Relaxed point defects in Zn12Sn5Si7N24 (P1)

Each is one defect in a periodic cell, named by the atoms that it adds and removes. Nearby atoms may have rearranged, and its site needn't be the most stable one. Unless it was free, the lattice is the bulk crystal's, which may come from another functional.

Al in place of one Si atom (AlN48Si13Sn10Zn24, charge +1), loosely relaxed in r2SCAN:
96
Lattice="-8.462 -0.0056 0.0018 1.3133 1.1556 9.7789 1.3329 13.3668 0.0008" pbc="T T T"
Zn -2.321 0.159 0.243
N -0.379 0.828 0.288
Zn -5.917 6.956 0.283
N -3.968 7.551 0.278
N -2.913 4.871 0.499
N -6.474 11.546 0.515
Si -6.705 3.759 0.576
Si -1.792 10.438 0.567
Zn -5.512 0.897 1.113
N -3.553 1.562 1.077
N -7.144 8.331 1.109
Zn -0.62 7.643 1.159
Zn -1.177 4.407 1.387
N -6.047 5.19 1.351
Zn -4.733 11.092 1.386
N -1.156 11.845 1.396
N -6.877 2.393 1.683
N -1.994 9.084 1.684
Si 0.069 1.502 1.864
Si -3.522 8.226 1.864
Zn -4.105 5.135 2.099
Zn 0.79 11.839 2.105
N -1.204 2.621 2.43
N -4.246 12.751 2.448
N -0.673 6.039 2.473
N -4.781 9.339 2.465
Si -2.899 2.079 2.598
Si -6.491 8.874 2.637
Sn -7.163 5.819 2.941
N -3.332 6.863 3.01
Sn -2.307 12.408 2.979
N 1.571 13.552 3.051
N -3.909 3.368 3.152
N 0.908 10.139 3.228
Zn -5.86 2.765 3.388
Zn -1.048 9.5 3.439
N -2.923 0.785 3.741
Si -1.775 6.474 3.746
N -6.547 7.561 3.742
Si -5.317 13.144 3.75
Zn -0.869 3.405 4.259
Zn -4.14 10.19 4.298
N -6.418 4.488 4.357
N -2.209 10.914 4.392
Zn -4.765 7.15 4.495
N -6.039 1.174 4.628
N -1.172 7.85 4.628
Zn 0.174 13.767 4.587
N -1.825 5.1 4.867
N -5.347 11.792 4.861
Sn -3.592 4.07 5.042
N -5.254 5.255 5.123
Sn 1.348 10.82 5.111
Zn -4.121 0.983 5.362
Zn 0.748 7.719 5.379
N -0.681 2.061 5.689
N -4.28 8.669 5.697
N -0.024 12.159 5.824
Si -1.645 11.48 5.948
Al -6.718 4.782 6.157
Sn -2.319 8.401 6.227
Sn -7.193 1.659 6.255
N -3.38 2.593 6.452
N 1.517 9.288 6.473
N -2.711 12.719 6.54
N 0.696 6.16 6.617
Zn -4.623 12.114 6.73
Zn -1.15 5.467 6.773
Si -5.32 9.027 7.048
N -1.629 10.125 7.038
Si -1.742 2.361 7.057
N -6.557 3.326 7.178
Zn 0.745 12.812 7.641
N -2.24 6.972 7.728
N -5.8 13.558 7.708
Zn -4.772 3.003 7.913
N -1.173 3.779 7.9
Zn 0.113 9.712 7.91
N -4.712 10.436 7.891
Zn -4.051 6.292 8.049
N -1.74 1.028 8.165
N -5.354 7.71 8.194
Sn 1.294 6.804 8.435
Sn -2.204 13.45 8.387
Zn -2.804 10.289 8.704
Zn 0.729 3.568 8.765
N -4.281 4.605 9.027
N 0.608 11.3 9.016
N -4.919 1.391 9.115
N -0.043 8.138 9.172
Si -1.634 7.472 9.313
Si -5.196 14.106 9.279
Sn -2.307 4.272 9.519
Sn -5.889 10.995 9.476
N 1.492 5.215 9.712
N -2.061 11.894 9.704

Al in place of one Si atom (AlN48Si13Sn10Zn24, charge +3), loosely relaxed in r2SCAN:
96
Lattice="-8.462 -0.0056 0.0018 1.3133 1.1556 9.7789 1.3329 13.3668 0.0008" pbc="T T T"
N -0.375 0.857 0.248
Zn -5.93 6.911 0.245
N -3.991 7.561 0.214
Zn -2.312 0.176 0.264
Si -6.686 3.731 0.548
N -2.9 4.884 0.516
N -6.49 11.582 0.535
Si -1.826 10.476 0.597
Zn -0.652 7.922 0.868
Zn -5.496 0.902 1.105
N -3.542 1.609 1.108
N -7.185 8.304 1.086
Zn -1.197 4.239 1.288
N -6.093 5.172 1.358
Zn -4.766 11.134 1.415
N -1.165 11.86 1.427
N -6.859 2.378 1.658
N -2.063 9.067 1.714
Si 0.086 1.482 1.837
Si -3.659 8.253 1.813
Zn -4.142 5.171 2.064
Zn 0.779 11.831 2.129
N -1.159 2.594 2.442
N -4.879 9.366 2.439
N -4.245 12.775 2.451
Si -2.855 2.11 2.624
Si -6.561 8.84 2.628
N -3.628 6.918 2.949
N -0.918 5.507 3.04
Sn -7.127 5.652 3.018
Sn -2.316 12.456 2.999
N 1.574 13.55 3.042
N -3.892 3.443 3.172
N 0.868 10.108 3.244
Zn -5.888 2.741 3.403
Zn -1.086 9.585 3.475
Al -2.009 6.845 3.679
N -6.647 7.474 3.721
N -2.913 0.827 3.762
Si -5.32 13.147 3.753
N -1.428 4.99 4.18
Zn -0.365 3.243 4.266
Zn -4.166 10.229 4.282
N -6.989 4.165 4.394
N -2.24 10.963 4.408
N -6.015 1.163 4.634
Zn -4.845 7.164 4.585
Zn 0.18 13.756 4.594
N -1.16 7.975 4.75
N -5.37 11.802 4.863
Sn -3.567 4.1 5.055
Sn 1.334 10.821 5.118
Zn -4.105 1.011 5.372
Zn 0.725 7.73 5.395
N -0.635 1.984 5.733
N -4.309 8.742 5.686
N -4.861 5.488 5.799
N -0.029 12.162 5.842
Si -6.492 4.762 5.957
Si -1.661 11.517 5.964
Sn -7.141 1.655 6.274
Sn -2.37 8.475 6.295
N -3.31 2.636 6.437
N 0.891 6.031 6.511
N 1.498 9.278 6.482
N -2.717 12.764 6.552
Zn -4.621 12.127 6.718
Zn -0.943 5.536 6.979
Si -1.691 2.349 7.057
N -6.488 3.428 7.055
Si -5.332 9.055 7.057
N -1.658 10.186 7.083
Zn -4.132 6.146 7.647
N -2.221 6.925 7.689
Zn 0.744 12.823 7.653
N -5.793 13.567 7.72
Zn -4.736 3.013 7.902
N -1.136 3.796 7.889
Zn 0.097 9.749 7.874
N -4.732 10.467 7.893
N -1.74 1.046 8.198
N -5.295 7.713 8.171
Sn 1.382 6.803 8.382
Sn -2.204 13.46 8.404
Zn 0.787 3.576 8.699
Zn -2.839 10.345 8.716
N -4.27 4.624 9.007
N -4.92 1.417 9.099
N -0.038 8.085 9.108
N 0.593 11.28 9.069
Si -1.656 7.464 9.285
Si -5.193 14.122 9.278
Sn -2.326 4.281 9.506
Sn -5.874 11.04 9.479
N 1.504 5.23 9.693
N -2.09 11.923 9.741

Al in place of one Si atom (AlN48Si13Sn10Zn24, charge +2, atomic moments summing to 0.8 μB), loosely relaxed in r2SCAN:
96
Lattice="-8.462 -0.0056 0.0018 1.3133 1.1556 9.7789 1.3329 13.3668 0.0008" pbc="T T T"
N -0.378 0.855 0.248
N -3.989 7.556 0.214
Zn -2.316 0.184 0.259
Zn -5.933 6.898 0.261
N -2.92 4.884 0.517
N -6.489 11.581 0.527
Si -6.703 3.741 0.563
Si -1.825 10.477 0.588
Zn -0.653 7.912 0.872
Zn -5.505 0.915 1.102
N -3.548 1.606 1.093
N -7.185 8.306 1.089
Zn -1.219 4.272 1.353
N -6.124 5.179 1.39
Zn -4.766 11.131 1.413
N -1.166 11.86 1.421
N -6.871 2.377 1.663
N -2.059 9.075 1.702
Si 0.073 1.486 1.842
Si -3.645 8.243 1.818
Zn -4.163 5.173 2.075
Zn 0.781 11.835 2.123
N -1.178 2.579 2.448
N -4.872 9.361 2.431
N -4.251 12.776 2.445
Si -2.874 2.107 2.617
Si -6.554 8.832 2.634
Sn -7.195 5.659 3.048
N -3.593 6.918 2.956
Sn -2.32 12.455 2.994
N 1.569 13.544 3.039
N -0.911 5.477 3.053
N -3.922 3.425 3.163
N 0.875 10.111 3.235
Zn -5.883 2.75 3.407
Zn -1.083 9.578 3.466
Al -1.975 6.802 3.708
N -6.634 7.474 3.727
N -2.922 0.819 3.757
Si -5.324 13.147 3.75
Zn -0.374 3.263 4.269
N -1.457 5.005 4.331
Zn -4.164 10.219 4.282
N -6.985 4.161 4.404
N -2.24 10.963 4.402
N -6.022 1.158 4.634
Zn -4.835 7.154 4.577
Zn 0.175 13.763 4.586
N -1.149 7.996 4.743
N -5.368 11.796 4.859
Sn -3.488 4.125 5.011
Sn 1.335 10.816 5.112
Zn -4.108 1.028 5.368
Zn 0.732 7.728 5.397
N -0.636 1.981 5.732
N -4.304 8.738 5.69
N -4.827 5.475 5.788
N -0.029 12.158 5.834
Si -6.461 4.76 5.951
Si -1.662 11.517 5.959
Sn -7.141 1.669 6.269
Sn -2.361 8.473 6.29
N -3.305 2.648 6.419
N 0.922 6.031 6.512
N 1.505 9.282 6.485
N -2.717 12.765 6.545
Zn -4.622 12.128 6.715
Zn -0.938 5.52 6.895
Si -1.695 2.353 7.051
N -6.482 3.433 7.063
Si -5.327 9.049 7.061
N -1.657 10.188 7.082
Zn -4.127 6.143 7.634
Zn 0.745 12.828 7.643
N -2.21 6.918 7.676
N -5.793 13.571 7.714
Zn -4.724 3.028 7.89
N -1.138 3.803 7.877
Zn 0.098 9.742 7.873
N -4.731 10.467 7.895
N -1.74 1.046 8.191
N -5.294 7.711 8.18
Sn 1.381 6.788 8.39
Sn -2.205 13.467 8.397
Zn 0.783 3.588 8.704
Zn -2.836 10.339 8.718
N -4.282 4.635 9.018
N -4.921 1.422 9.091
N -0.04 8.08 9.108
N 0.595 11.281 9.06
Si -1.658 7.451 9.28
Si -5.193 14.126 9.273
Sn -2.327 4.29 9.497
Sn -5.876 11.036 9.479
N 1.48 5.229 9.716
N -2.088 11.926 9.732

Al in place of one Si atom (AlN96Si27Sn20Zn48, charge -1), relaxed in r2SCAN:
192
Lattice="2.2513 -7.8362 -9.7801 -12.0266 6.675 0.0031 0.0196 12.2113 -9.7781" pbc="T T T"
Si -4.425 8.126 -18.989
N -1.305 5.992 -18.436
Zn -7.377 8.782 -18.166
N -4.626 6.759 -17.884
Zn 1.735 2.846 -17.439
N -7.41 7.006 -17.097
N -6.889 10.433 -17.106
Si -0.658 6.546 -16.898
Sn -1.371 3.454 -16.577
Sn -4.947 10.122 -16.576
N -9.546 11.134 -16.432
N 1.855 1.09 -16.329
N -1.767 7.788 -16.314
Zn -3.702 7.175 -16.116
Si -4.399 4.156 -15.811
N -0.685 5.195 -15.798
Si -7.97 10.807 -15.79
Zn -6.761 7.877 -15.256
N -1.267 1.937 -15.176
N -4.837 8.615 -15.171
Zn -7.364 4.799 -14.972
Zn 1.102 4.805 -14.98
N -3.79 5.535 -14.919
N -7.342 12.204 -14.915
N -4.426 2.798 -14.703
N -7.954 9.45 -14.672
Sn -9.744 8.504 -14.456
Sn -1.287 8.501 -14.45
Zn 1.707 -1.29 -14.189
Zn -1.866 5.388 -14.187
Zn -5.427 12.064 -14.192
N -6.891 6.405 -13.848
N -10.456 13.092 -13.84
N -7.549 3.159 -13.746
N 0.906 3.158 -13.725
N -2.655 9.847 -13.733
Si -0.713 2.487 -13.609
Si -4.277 9.173 -13.611
Sn -1.375 -0.609 -13.32
Sn -4.941 6.075 -13.313
Sn -8.503 12.755 -13.321
N -9.571 6.961 -13.091
N -1.107 6.961 -13.084
N 1.791 -2.948 -13.023
N -1.784 3.726 -13.019
N -5.342 10.41 -13.015
Zn -3.705 3.135 -12.83
Zn -7.26 9.816 -12.815
Si -4.369 0.037 -12.497
N -0.698 1.129 -12.519
Si -7.941 6.723 -12.498
Si 0.528 6.725 -12.495
N -4.256 7.815 -12.52
N -7.816 14.493 -12.522
N -1.302 -2.074 -11.861
Zn -6.778 3.838 -11.925
N -4.861 4.608 -11.858
Zn -10.346 10.507 -11.915
Zn -1.877 10.516 -11.914
N -8.433 11.283 -11.854
Zn 1.052 0.711 -11.657
N -3.785 1.463 -11.66
N -7.348 8.141 -11.652
N -10.912 14.82 -11.654
Zn -7.412 0.71 -11.641
Zn -2.511 7.397 -11.649
Zn -6.077 14.075 -11.648
N -4.372 -1.287 -11.37
N -7.943 5.401 -11.371
N 0.519 5.399 -11.366
N -3.047 12.082 -11.371
Sn -9.737 4.447 -11.161
Sn -1.282 4.464 -11.173
Sn -4.844 11.148 -11.169
Zn -8.997 14.657 -10.854
Zn 1.708 -5.408 -10.84
Zn -1.874 1.296 -10.85
Zn -5.432 7.979 -10.849
N -6.903 2.327 -10.565
N -7.564 -0.919 -10.461
N 0.901 -0.905 -10.454
N -10.482 8.98 -10.537
N -2.023 8.988 -10.535
N -2.664 5.777 -10.446
N -6.231 12.458 -10.443
Si -0.709 -1.552 -10.281
Si -4.273 5.126 -10.277
Si -7.839 11.809 -10.279
Sn -4.954 1.982 -10.055
Sn -8.519 8.67 -10.056
Sn -0.056 8.67 -10.059
Sn -1.381 -4.699 -10.05
N -1.131 2.909 -9.851
N -8.258 16.265 -9.851
N -9.58 2.899 -9.838
N -4.698 9.59 -9.848
N 1.834 -7.017 -9.613
Zn -3.647 -0.962 -9.519
N -1.701 -0.298 -9.513
Zn -7.214 5.732 -9.525
N -5.264 6.383 -9.513
Zn -10.78 12.402 -9.518
Zn -2.301 12.413 -9.518
N -8.836 13.058 -9.511
N -0.679 -2.957 -9.27
N -4.233 3.714 -9.268
N -7.801 10.398 -9.265
N -11.362 17.07 -9.278
Si -7.977 2.601 -9.206
Si 0.453 2.602 -9.213
Si -3.113 9.286 -9.207
Zn -6.852 -0.223 -8.651
N -4.865 0.453 -8.671
Zn -10.396 6.45 -8.663
Zn -1.936 6.46 -8.66
N -8.444 7.146 -8.672
N 0.017 7.139 -8.671
Zn -5.499 13.141 -8.653
Zn 1.064 -3.433 -8.373
N -3.814 -2.673 -8.38
Zn -2.494 3.253 -8.384
N -7.359 4.042 -8.394
Zn -6.058 9.938 -8.381
N -10.937 10.686 -8.379
N -2.479 10.689 -8.375
N 0.261 1.236 -8.11
N -8.099 1.269 -8.117
N -3.307 7.915 -8.104
Al -9.739 0.366 -7.906
Si -1.267 0.37 -7.918
Si -4.835 7.051 -7.916
Si -8.404 13.731 -7.918
Zn -1.867 -2.702 -7.658
Zn -5.429 3.98 -7.66
Zn -8.992 10.661 -7.658
N 0.961 -5.11 -7.263
N -2.52 1.488 -7.317
N -10.462 4.93 -7.334
N -2.007 4.921 -7.336
N -6.094 8.167 -7.318
N -5.574 11.6 -7.329
Si -4.219 0.982 -7.139
Si -7.792 7.66 -7.138
Si -11.359 14.339 -7.135
Sn -8.52 4.581 -6.804
Sn -0.063 4.595 -6.801
N -1.092 -0.97 -6.742
N -4.654 5.711 -6.74
N -8.225 12.388 -6.74
N -5.269 2.258 -6.545
N -8.856 8.932 -6.547
Zn -7.255 1.633 -6.354
Zn -10.831 8.324 -6.342
Zn -2.367 8.337 -6.344
Si 0.486 -1.363 -6.036
N -4.248 -0.35 -6.031
Si -3.081 5.315 -6.033
N -7.818 6.328 -6.033
N -11.382 13.006 -6.027
Zn -10.361 2.35 -5.496
Zn -1.885 2.361 -5.475
Zn -5.448 9.046 -5.48
N -8.409 3.078 -5.394
N 0.047 3.089 -5.403
Zn -2.484 -0.726 -5.19
Zn -6.052 5.953 -5.194
N -10.928 6.694 -5.145
N -2.466 6.695 -5.145
N 0.449 -2.715 -4.927
N -3.101 3.961 -4.922
Sn -4.858 2.965 -4.666
Sn -8.434 9.64 -4.665
Zn -9.01 6.529 -4.413
N -2.01 0.887 -4.071
N -5.577 7.567 -4.076
N -6.229 4.313 -3.96
Si -7.855 3.638 -3.836
Si -11.425 10.32 -3.834
Sn -0.057 0.541 -3.537
N -4.691 1.426 -3.307
N -8.254 8.104 -3.306
N -8.921 4.876 -3.244
Zn -10.839 4.269 -3.065
Zn -2.382 4.294 -3.047
N -11.399 8.964 -2.751
Si -3.057 1.198 -2.716
N 0.031 -0.963 -2.116
Zn -5.466 4.977 -2.131
N -2.477 2.627 -1.884
Sn -8.427 5.611 -1.394
N -5.599 3.455 -0.755
Si -11.438 6.27 -0.526
